Relaxed crystal structures

Ca2ZnSi3 (Imm2), relaxed in r2SCAN:
{"group": "Imm2", "cell": {"a": 4.138, "b": 8.68, "c": 6.931}, "sites": [["Ca", "4d", 0, 0.2465, 0.663], ["Zn", "2a", 0, 0, -0.007], ["Si", "2a", 0, 0, 0.3311], ["Si", "2b", 0, 0.5, 0.995], ["Si", "2b", 0, 0.5, 0.3327]]}

Nb2Si (I4/mcm), relaxed in PBE:
{"group": "I4/mcm", "cell": {"a": 6.19, "c": 5.143}, "sites": [["Si", "4a", 0, 0, 0.25], ["Nb", "8h", 0.1632, 0.6632, 0]]}

CaTc2Si2C (P4/mmm), relaxed in PBE:
{"group": "P4/mmm", "cell": {"a": 4.139, "c": 5.315}, "sites": [["Ca", "1a", 0, 0, 0], ["Tc", "2e", 0, 0.5, 0.5], ["Si", "2h", 0.5, 0.5, 0.2256], ["C", "1b", 0, 0, 0.5]]}

YTc2Si2B (P4/mmm), relaxed in r2SCAN:
{"group": "P4/mmm", "cell": {"a": 4.194, "c": 5.18}, "sites": [["Y", "1a", 0, 0, 0], ["Tc", "2e", 0, 0.5, 0.5], ["Si", "2h", 0.5, 0.5, 0.2336], ["B", "1b", 0, 0, 0.5]]}
